Relaxed structures: R-3c Ga2O3(0001) on I4/mmm Ca2ZnN2(001)

3 cells of Ga2O3(0001) on 5 of Ca2ZnN2(001), with [1-210] along [1-10]; the film is strained by +1.1% and −2.7% in the plane and +0.7% along its normal. The learned potential PET-MAD placed the film on the substrate, for up to three pairs of terminations. DFT then relaxed up to 6 Å on each side of the interface, with the rest of the substrate held and the rest of the film rigid, and the same atoms of each slab alone.

The interface (40 Ca, 48 Ga, 40 N, 72 O and 20 Zn atoms), relaxed in r2SCAN+rVV10:
220
Lattice="3.5633 3.5633 0 -10.6898 7.1265 0 0 0 56" pbc="T T F"
Ca 0.001 0.002 7.372
Ca -3.562 3.565 7.372
Ca 0.001 3.565 7.372
Ca -7.125 7.128 7.372
Ca -3.562 7.128 7.372
N -1.783 1.784 7.614
N 1.78 1.784 7.614
N -5.347 5.347 7.614
N -1.783 5.347 7.614
N -5.347 8.911 7.614
Zn -1.78 1.784 9.441
Zn 1.783 1.784 9.441
Zn -5.344 5.347 9.441
Zn -1.78 5.347 9.441
Zn -5.344 8.91 9.441
N -1.779 1.78 11.26
N -5.343 5.343 11.26
N -1.779 5.343 11.26
N -8.906 8.906 11.26
N -5.343 8.906 11.26
Ca -3.563 3.562 11.463
Ca 0 3.562 11.463
Ca 3.564 3.562 11.463
Ca -7.126 7.126 11.463
Ca -3.563 7.126 11.463
Ca -1.782 1.782 13.63
Ca 1.782 1.782 13.63
Ca -5.345 5.345 13.63
Ca -1.782 5.345 13.63
Ca -5.345 8.908 13.63
N 0 0 13.843
N -3.563 3.563 13.843
N 0 3.563 13.843
N -7.127 7.127 13.843
N -3.563 7.127 13.843
Zn 0 0 15.669
Zn -3.563 3.563 15.669
Zn 0 3.563 15.669
Zn -7.127 7.127 15.669
Zn -3.563 7.127 15.669
N 0 0 17.495
N -3.563 3.563 17.495
N 0 3.563 17.495
N -7.127 7.127 17.495
N -3.563 7.127 17.495
Ca -1.782 1.782 17.708
Ca 1.782 1.782 17.708
Ca -5.345 5.345 17.708
Ca -1.782 5.345 17.708
Ca -5.345 8.908 17.708
Ca 0 0 19.895
Ca -3.563 3.563 19.895
Ca 0 3.563 19.895
Ca -7.127 7.127 19.895
Ca -3.563 7.127 19.895
N -1.782 1.782 20.107
N 1.782 1.782 20.107
N -5.345 5.345 20.107
N -1.782 5.345 20.107
N -5.345 8.908 20.107
Zn -1.782 1.782 21.934
Zn 1.782 1.782 21.934
Zn -5.345 5.345 21.934
Zn -1.782 5.345 21.934
Zn -5.345 8.908 21.934
N -1.782 1.782 23.76
N 1.782 1.782 23.76
N -5.345 5.345 23.76
N -1.782 5.345 23.76
N -5.345 8.908 23.76
Ca 0 0 23.973
Ca -3.563 3.563 23.973
Ca 0 3.563 23.973
Ca -7.127 7.127 23.973
Ca -3.563 7.127 23.973
Ca -5.367 5.351 26.125
Ca -8.901 8.886 26.148
Ca -5.359 8.901 26.111
Ca -1.77 1.762 26.221
Ca -1.787 5.344 26.205
N -7.129 7.124 26.244
N -3.553 7.111 26.25
N 3.55 3.567 26.303
N -3.564 3.558 26.541
N 0 3.557 26.557
Zn -7.165 7.075 28.035
Zn -3.588 7.089 28.056
Zn -7.16 10.654 28.13
Zn 0.097 3.442 28.376
Zn -3.66 3.64 28.354
N -7.18 6.996 29.813
N -3.627 7.049 29.836
N -7.18 10.598 29.923
N -0.018 3.49 30.229
N -3.667 3.575 30.212
Ca -5.6 5.468 30.284
Ca -5.381 8.795 30.255
Ca -1.933 5.46 30.437
Ca -1.714 1.679 30.496
Ca -8.697 8.522 30.454
Ga 0.407 3.164 32.023
Ga -3.935 3.949 32.031
O 2.114 2.536 32.641
O -7.26 4.88 32.634
O -4.465 5.702 32.581
O -1.796 6.495 32.649
O -9.248 7.001 32.644
O -0.675 1.817 32.679
O -6.603 7.707 32.665
O -2.305 3.771 32.797
O 0.343 4.819 32.785
Ga -5.355 8.879 33.33
Ga -0.248 0.198 33.442
Ga -6.071 6.07 33.49
Ga -1.264 5.022 33.726
Ga -3.314 6.882 33.755
Ga -8.174 8.145 33.843
Ga -2.08 2.272 34.017
O -4.97 7.372 34.778
O -6.841 9.382 34.777
O -5.718 4.764 34.937
O -7.645 6.497 34.883
O 0.955 1.312 34.958
O -3.749 2.553 35.017
O -0.946 3.553 35.031
O 2.01 4.175 34.958
O -2.781 5.449 34.977
Ga 0.707 3.012 35.771
Ga -4.069 4.256 35.766
Ga -5.315 8.935 35.926
Ga -0.155 0.328 36.327
Ga -6.132 6.138 36.3
Ga -1.33 5.034 36.431
O -0.417 1.966 37.232
O 2.137 2.667 37.169
O -2.661 3.89 37.225
O 0.308 4.483 37.233
O -7.432 5.047 37.214
O -4.492 5.703 37.19
O -1.621 6.731 37.227
O -9.252 6.841 37.221
O -6.395 7.835 37.155
Ga -2.127 2.237 38.042
Ga -3.314 6.988 38.042
Ga -8.065 8.175 38.042
Ga 0.637 3.06 38.617
Ga -4.114 4.248 38.617
Ga -5.301 8.999 38.617
O 1.177 1.431 39.462
O -3.575 2.618 39.462
O -1.051 3.333 39.455
O 1.797 4.37 39.451
O -5.802 4.521 39.455
O -2.954 5.558 39.451
O -7.705 6.746 39.451
O -4.762 7.369 39.462
O -6.989 9.272 39.455
Ga -0.135 0.27 40.294
Ga -1.323 5.021 40.294
Ga -6.074 6.208 40.294
Ga -2.147 2.255 40.871
Ga -3.334 7.007 40.871
Ga -8.085 8.194 40.871
O -0.516 1.718 41.715
O 2.332 2.755 41.71
O -2.419 3.943 41.71
O 0.105 4.658 41.703
O -7.17 5.131 41.71
O -4.646 5.846 41.703
O -1.704 6.469 41.715
O -9.397 7.034 41.703
O -6.455 7.657 41.715
Ga 0.645 3.029 42.548
Ga -4.106 4.216 42.548
Ga -5.294 8.967 42.548
Ga -0.154 0.289 43.124
Ga -1.342 5.04 43.124
Ga -6.093 6.228 43.124
O 1.006 1.599 43.957
O -3.745 2.787 43.957
O -0.803 3.41 43.969
O 1.721 4.125 43.962
O -5.554 4.598 43.969
O -3.03 5.312 43.962
O -7.781 6.5 43.962
O -4.933 7.538 43.957
O -6.742 9.349 43.969
Ga -2.116 2.252 44.804
Ga -3.304 7.003 44.804
Ga -8.055 8.191 44.804
Ga 0.617 3.057 45.362
Ga -4.134 4.244 45.362
Ga -5.321 8.995 45.362
O -0.675 1.881 46.212
O 2.244 2.542 46.228
O -2.507 3.73 46.228
O 0.316 4.725 46.237
O -7.258 4.918 46.228
O -4.435 5.913 46.237
O -1.862 6.632 46.212
O -9.186 7.101 46.237
O -6.613 7.82 46.212
Ga -0.152 0.283 47.231
Ga -1.34 5.034 47.231
Ga -6.091 6.222 47.231
Ga -2.138 2.282 47.575
Ga -3.326 7.033 47.575
Ga -8.077 8.22 47.575
O 0.992 1.356 48.489
O -3.759 2.544 48.489
O -1.046 3.539 48.474
O 1.945 4.287 48.487
O -5.797 4.727 48.474
O -2.806 5.474 48.487
O -7.557 6.662 48.487
O -4.947 7.295 48.489
O -6.984 9.478 48.474
Ga 0.654 3.087 48.637
Ga -4.097 4.274 48.637
Ga -5.285 9.025 48.637

The strained slab of R-3c Ga2O3(0001) alone (48 Ga and 72 O atoms), relaxed in r2SCAN+rVV10:
120
Lattice="3.5633 3.5633 0 -10.6898 7.1265 0 0 0 30.24" pbc="T T F"
Ga 0.632 2.995 7.112
Ga -4.119 4.183 7.112
Ga -5.307 8.934 7.112
O -0.659 1.793 7.221
O 2.334 2.542 7.236
O -2.417 3.73 7.235
O 0.295 4.726 7.223
O -7.168 4.918 7.235
O -4.456 5.914 7.223
O -1.847 6.544 7.22
O -9.207 7.102 7.223
O -6.598 7.732 7.22
Ga -0.139 0.237 8.132
Ga -1.326 4.988 8.132
Ga -6.077 6.175 8.132
Ga -2.124 2.234 8.477
Ga -3.312 6.985 8.476
Ga -8.062 8.173 8.477
O 0.972 1.36 9.469
O -3.779 2.548 9.469
O -0.954 3.536 9.476
O 1.959 4.199 9.494
O -5.705 4.723 9.476
O -2.792 5.387 9.494
O -7.543 6.574 9.494
O -4.967 7.298 9.468
O -6.893 9.475 9.476
Ga 0.669 3.024 10.356
Ga -4.082 4.212 10.356
Ga -5.27 8.963 10.356
Ga -0.16 0.266 10.898
Ga -1.348 5.017 10.898
Ga -6.099 6.205 10.898
O -0.429 1.95 11.745
O 2.097 2.679 11.74
O -2.654 3.866 11.74
O -7.405 5.054 11.74
O -1.617 6.701 11.744
O -6.368 7.889 11.745
O 0.277 4.486 11.751
O -4.474 5.673 11.751
O -9.225 6.861 11.75
Ga -2.124 2.234 12.578
Ga -3.312 6.985 12.578
Ga -8.063 8.173 12.578
Ga 0.64 3.058 13.154
Ga -4.111 4.245 13.154
Ga -5.299 8.997 13.154
O 1.179 1.428 13.999
O -3.572 2.616 13.999
O -1.048 3.33 13.992
O 1.8 4.368 13.987
O -5.799 4.518 13.992
O -2.951 5.555 13.987
O -7.702 6.743 13.987
O -4.76 7.367 13.999
O -6.987 9.269 13.992
Ga -0.133 0.267 14.83
Ga -1.32 5.018 14.83
Ga -6.072 6.206 14.83
Ga -2.144 2.253 15.408
Ga -3.332 7.004 15.408
Ga -8.083 8.192 15.408
O 2.335 2.753 16.246
O -2.416 3.941 16.246
O 0.107 4.655 16.239
O -7.167 5.128 16.246
O -4.644 5.843 16.239
O -9.395 7.031 16.239
O -0.513 1.716 16.251
O -1.701 6.467 16.251
O -6.452 7.655 16.251
Ga 0.647 3.026 17.084
Ga -4.104 4.214 17.084
Ga -5.292 8.965 17.084
Ga -0.152 0.286 17.66
Ga -1.34 5.037 17.66
Ga -6.091 6.225 17.66
O 1.008 1.596 18.494
O -3.743 2.784 18.494
O -0.801 3.408 18.505
O 1.723 4.122 18.498
O -5.552 4.595 18.505
O -3.028 5.31 18.498
O -7.779 6.498 18.498
O -4.931 7.535 18.494
O -6.739 9.346 18.505
Ga -2.114 2.25 19.34
Ga -3.302 7.001 19.34
Ga -8.053 8.189 19.34
Ga 0.62 3.054 19.899
Ga -4.131 4.242 19.899
Ga -5.319 8.993 19.899
O -0.672 1.879 20.749
O -1.86 6.63 20.749
O -6.611 7.817 20.749
O 2.246 2.54 20.764
O -2.505 3.727 20.764
O 0.318 4.722 20.773
O -7.256 4.915 20.764
O -4.433 5.91 20.773
O -9.184 7.098 20.773
Ga -0.15 0.281 21.767
Ga -1.337 5.032 21.767
Ga -6.089 6.22 21.767
Ga -2.136 2.279 22.112
Ga -3.323 7.03 22.112
Ga -8.074 8.218 22.112
O 0.994 1.354 23.026
O -3.757 2.541 23.026
O -1.043 3.536 23.011
O 1.948 4.284 23.024
O -5.794 4.724 23.011
O -2.803 5.472 23.024
O -7.554 6.659 23.024
O -4.945 7.292 23.026
O -6.982 9.475 23.011
Ga 0.657 3.084 23.173
Ga -4.094 4.272 23.173
Ga -5.282 9.023 23.173
